Relaxed structures: P3221 CaIr2P2(10-10) on P42/mnm SnO2(110)

1 cell of CaIr2P2(10-10) on 2 of SnO2(110), with [1-210] along [001]; the film is strained by −2.7% and −4.5% in the plane and +5.0% along its normal. The learned potential PET-MAD placed the film on the substrate, for up to three pairs of terminations. DFT then relaxed up to 6 Å on each side of the interface, with the rest of the substrate held and the rest of the film rigid, and the same atoms of each slab alone.

The strained slab of P3221 CaIr2P2(10-10) alone (12 Ca, 24 Ir and 24 P atoms), relaxed in r2SCAN+rVV10:
60
Lattice="6.4097 0 0 0 6.7203 0 0 0 38.4" pbc="T T F"
Ir 1.358 1.466 7.273
Ca 4.06 2.506 8.054
P 2.575 6.634 8.128
P 1.193 2.928 8.794
Ir 2.235 4.82 9.438
P 4.492 5.13 9.501
Ca 0.268 0.348 10.106
Ir 3.623 0.349 10.23
Ir 6.037 3.745 10.206
P 4.518 2.324 10.985
Ir 2.199 2.587 11.014
P 1.227 4.569 11.58
P 2.323 0.618 12.207
Ca 4.069 4.869 12.553
Ir 4.211 1.525 13.117
Ir 1.004 5.921 13.304
Ca 0.866 2.596 13.855
P 5.529 0.121 14.215
P 4.414 2.852 14.868
Ir 5.38 4.844 15.402
P 1.271 5.109 15.448
Ir 0.351 0.361 16.186
Ca 3.343 0.36 16.209
Ir 2.811 3.726 16.209
P 1.27 2.328 16.954
Ir 5.383 2.593 17.009
P 4.422 4.588 17.555
P 5.553 0.584 18.181
Ca 0.864 4.836 18.549
Ir 1.006 1.531 19.109
Ir 4.208 5.921 19.293
Ca 4.071 2.596 19.844
P 2.324 0.121 20.204
P 1.209 2.852 20.857
Ir 2.176 4.844 21.391
P 4.476 5.109 21.437
Ca 0.138 0.36 22.198
Ir 3.556 0.361 22.175
Ir 6.016 3.726 22.198
P 4.475 2.328 22.943
Ir 2.178 2.593 22.998
P 1.217 4.588 23.544
P 2.349 0.584 24.17
Ca 4.069 4.836 24.538
Ir 4.21 1.531 25.098
Ir 1.004 5.921 25.282
Ca 0.975 2.606 25.93
P 5.537 0.148 26.181
P 4.51 2.901 26.794
Ir 5.497 4.888 27.312
P 1.403 5.15 27.413
Ir 0.527 0.428 28.043
Ir 2.937 3.77 28.175
Ca 3.54 0.408 28.36
Ir 5.527 2.647 28.881
P 1.434 2.308 29.067
P 4.545 4.558 29.568
P 5.928 0.823 30.189
Ca 0.955 4.965 30.333
Ir 4.609 6.039 31.064
